Relaxed surfaces of TiVC2 (R-3m)

Miller indices refer to the conventional cell with roughly a = 3.0 Å, c = 14.7 Å. A slab's termination, or an adsorbate's site, needn't be the most stable one. Unless it was free, the lattice is the bulk crystal's, which may come from another functional.

A (10-14) slab (8 C, 4 Ti and 4 V atoms), relaxed in r2SCAN:
16
Lattice="2.9886 0 0 0 5.9891 0 0 0 21.0987" pbc="T T F"
C 0 3.07 7.333
C 0 5.963 7.35
Ti 1.494 1.513 7.432
V 1.494 4.52 7.533
C 1.494 4.536 9.442
V 0 0.043 9.536
C 1.494 1.478 9.49
Ti 0 2.982 9.526
C 0 0.037 11.609
V 1.494 1.472 11.563
Ti 1.494 4.522 11.573
C 0 2.968 11.657
V 0 2.984 13.566
Ti 0 0.003 13.666
C 1.494 1.541 13.749
C 1.494 4.434 13.766

A (10-14) slab with F added as an adsorbate (16 C, 1 F, 8 Ti and 8 V atoms), relaxed in r2SCAN with the first 16 atoms held:
33
Lattice="5.9772 0 0 0 5.9891 0 0 0 21.0987" pbc="T T F"
C 0 3.07 6.083
C 2.989 3.07 6.083
C 0 5.963 6.1
C 2.989 5.963 6.1
Ti 1.494 1.513 6.182
Ti 4.483 1.513 6.182
V 1.494 4.52 6.283
V 4.483 4.52 6.283
C 1.494 1.478 8.24
C 4.483 1.478 8.24
C 1.494 4.536 8.192
C 4.483 4.536 8.192
V 0 0.043 8.286
V 2.989 0.043 8.286
Ti 0 2.982 8.276
Ti 2.989 2.982 8.276
V 1.476 1.463 10.327
V 4.501 1.463 10.327
Ti 1.481 4.531 10.338
Ti 4.496 4.531 10.338
C 0 0.045 10.365
C 2.989 0.036 10.36
C 0 2.964 10.401
C 2.989 2.968 10.393
V 0 2.97 12.32
V 2.989 2.989 12.304
Ti 2.989 0 12.421
C 1.501 1.545 12.476
C 4.476 1.545 12.476
C 1.507 4.409 12.511
C 4.47 4.409 12.511
Ti 0 5.971 12.766
F 0 0.007 14.555

A (10-14) slab with F added as an adsorbate (16 C, 1 F, 8 Ti and 8 V atoms), relaxed in r2SCAN with the first 16 atoms held:
33
Lattice="5.9772 0 0 0 5.9891 0 0 0 21.0987" pbc="T T F"
C 0 3.07 6.083
C 2.989 3.07 6.083
C 0 5.963 6.1
C 2.989 5.963 6.1
Ti 1.494 1.513 6.182
Ti 4.483 1.513 6.182
V 1.494 4.52 6.283
V 4.483 4.52 6.283
C 1.494 1.478 8.24
C 4.483 1.478 8.24
C 1.494 4.536 8.192
C 4.483 4.536 8.192
V 0 0.043 8.286
V 2.989 0.043 8.286
Ti 0 2.982 8.276
Ti 2.989 2.982 8.276
C 2.989 0.038 10.341
V 1.47 1.501 10.331
V 4.507 1.501 10.331
Ti 1.477 4.498 10.335
Ti 4.501 4.498 10.335
C 0 0.041 10.361
C 0 2.96 10.398
C 2.989 2.968 10.404
V 2.989 2.982 12.323
Ti 0 0.019 12.424
Ti 2.989 0.002 12.396
C 1.515 1.538 12.473
C 4.463 1.538 12.473
C 1.508 4.455 12.513
C 4.469 4.455 12.513
V 0 3.02 12.611
F 0 2.951 14.396

A (10-14) slab (16 C, 8 Ti and 8 V atoms), relaxed in r2SCAN with the first 16 atoms held:
32
Lattice="5.9772 0 0 0 5.9891 0 0 0 21.0987" pbc="T T F"
C 0 3.07 6.083
C 2.989 3.07 6.083
C 0 5.963 6.1
C 2.989 5.963 6.1
Ti 1.494 1.513 6.182
Ti 4.483 1.513 6.182
V 1.494 4.52 6.283
V 4.483 4.52 6.283
C 1.494 1.478 8.24
C 4.483 1.478 8.24
C 1.494 4.536 8.192
C 4.483 4.536 8.192
V 0 0.043 8.286
V 2.989 0.043 8.286
Ti 0 2.982 8.276
Ti 2.989 2.982 8.276
V 1.494 1.471 10.311
V 4.483 1.471 10.311
Ti 1.494 4.522 10.321
Ti 4.483 4.522 10.321
C 0 0.036 10.358
C 2.989 0.036 10.357
C 0 2.967 10.405
C 2.989 2.967 10.405
V 0 2.982 12.315
V 2.989 2.982 12.314
Ti 0 0.001 12.416
Ti 2.989 0.002 12.415
C 1.494 1.541 12.497
C 4.483 1.541 12.497
C 1.494 4.433 12.516
C 4.483 4.433 12.516
